Relaxed structures: NaCaScF6

In NaCaScF6, every Na atom was replaced by Li, K or Ag. Each began in the structure of NaCaScF6, and the atoms and the lattice relaxed within its symmetry.

NaCaScF6 (P3), relaxed in PBEsol (our DFT code):
{"group": "P3", "cell": {"a": 5.853, "c": 3.376}, "sites": [["Ca", "1b", "1/3", "2/3", 0.232], ["F", "3d", 0.0568, 0.6734, 0.7276], ["F", "3d", 0.4072, 0.1028, 0.2264], ["Na", "1a", 0, 0, 0.009], ["Sc", "1c", "2/3", "1/3", 0.7217]]}

NaCaScF6 (P3), relaxed in vdW-DF2 (SIESTA):
{"group": "P3", "cell": {"a": 5.978, "c": 3.503}, "sites": [["Ca", "1b", "1/3", "2/3", 0.2341], ["F", "3d", 0.0558, 0.673, 0.7292], ["F", "3d", 0.4037, 0.1013, 0.2279], ["Na", "1a", 0, 0, 0.0005], ["Sc", "1c", "2/3", "1/3", 0.7187]]}

LiCaScF6 (P3), unstable to distortion according to a learned potential, relaxed in LDA (GPAW):
{"group": "P3", "cell": {"a": 5.538, "c": 3.375}, "sites": [["Ca", "1b", "1/3", "2/3", 0.237], ["F", "3d", 0.059, 0.6905, 0.734], ["F", "3d", 0.3926, 0.0995, 0.2251], ["Li", "1a", 0, 0, 0.986], ["Sc", "1c", "2/3", "1/3", 0.7245]]}

LiCaScF6 (P3), unstable to distortion according to a learned potential, relaxed in r2SCAN (our DFT code):
{"group": "P3", "cell": {"a": 5.629, "c": 3.459}, "sites": [["Ca", "1b", "1/3", "2/3", 0.2377], ["F", "3d", 0.0576, 0.6881, 0.7345], ["F", "3d", 0.392, 0.0989, 0.2242], ["Li", "1a", 0, 0, 0.9861], ["Sc", "1c", "2/3", "1/3", 0.7251]]}

LiCaScF6 (P3), unstable to distortion according to a learned potential, relaxed in HSE06 (our DFT code):
{"group": "P3", "cell": {"a": 5.647, "c": 3.485}, "sites": [["Ca", "1b", "1/3", "2/3", 0.238], ["F", "3d", 0.055, 0.6844, 0.7344], ["F", "3d", 0.392, 0.0987, 0.223], ["Li", "1a", 0, 0, 0.9882], ["Sc", "1c", "2/3", "1/3", 0.7266]]}

KCaScF6 (P-6), relaxed in LDA (GPAW):
{"group": "P-6", "cell": {"a": 5.996, "c": 3.305}, "sites": [["Ca", "1c", "1/3", "2/3", 0], ["F", "3j", 0.3993, 0.1235, 0], ["F", "3k", 0.0569, 0.626, 0.5], ["K", "1b", 0, 0, 0.5], ["Sc", "1f", "2/3", "1/3", 0.5]]}

KCaScF6 (P-6), relaxed in HSE06 (our DFT code):
{"group": "P-6", "cell": {"a": 6.185, "c": 3.369}, "sites": [["Ca", "1c", "1/3", "2/3", 0], ["F", "3j", 0.4044, 0.129, 0], ["F", "3k", 0.0568, 0.6238, 0.5], ["K", "1b", 0, 0, 0.5], ["Sc", "1f", "2/3", "1/3", 0.5]]}

AgCaScF6 (P3), relaxed in LDA (GPAW):
{"group": "P3", "cell": {"a": 5.896, "c": 3.281}, "sites": [["Ag", "1a", 0, 0, 0.7586], ["Ca", "1b", "1/3", "2/3", 0.2583], ["F", "3d", 0.0596, 0.6511, 0.7583], ["F", "3d", 0.4042, 0.1123, 0.2583], ["Sc", "1c", "2/3", "1/3", 0.7582]]}

AgCaScF6 (P3), relaxed in r2SCAN (our DFT code):
{"group": "P3", "cell": {"a": 6.025, "c": 3.344}, "sites": [["Ag", "1a", 0, 0, 0.7569], ["Ca", "1b", "1/3", "2/3", 0.2585], ["F", "3d", 0.0592, 0.6483, 0.7585], ["F", "3d", 0.4051, 0.1143, 0.2585], ["Sc", "1c", "2/3", "1/3", 0.7586]]}

AgCaScF6 (P3), relaxed in HSE06 (our DFT code):
{"group": "P3", "cell": {"a": 6.077, "c": 3.355}, "sites": [["Ag", "1a", 0, 0, 0.7454], ["Ca", "1b", "1/3", "2/3", 0.2596], ["F", "3d", 0.0587, 0.6471, 0.7598], ["F", "3d", 0.4087, 0.1169, 0.2599], ["Sc", "1c", "2/3", "1/3", 0.7606]]}

AgCaScF6 (P3), relaxed in vdW-DF2 (SIESTA):
{"group": "P3", "cell": {"a": 6.196, "c": 3.44}, "sites": [["Ag", "1a", 0, 0, 0.7558], ["Ca", "1b", "1/3", "2/3", 0.2586], ["F", "3d", 0.059, 0.6452, 0.7587], ["F", "3d", 0.4054, 0.1152, 0.2586], ["Sc", "1c", "2/3", "1/3", 0.7586]]}
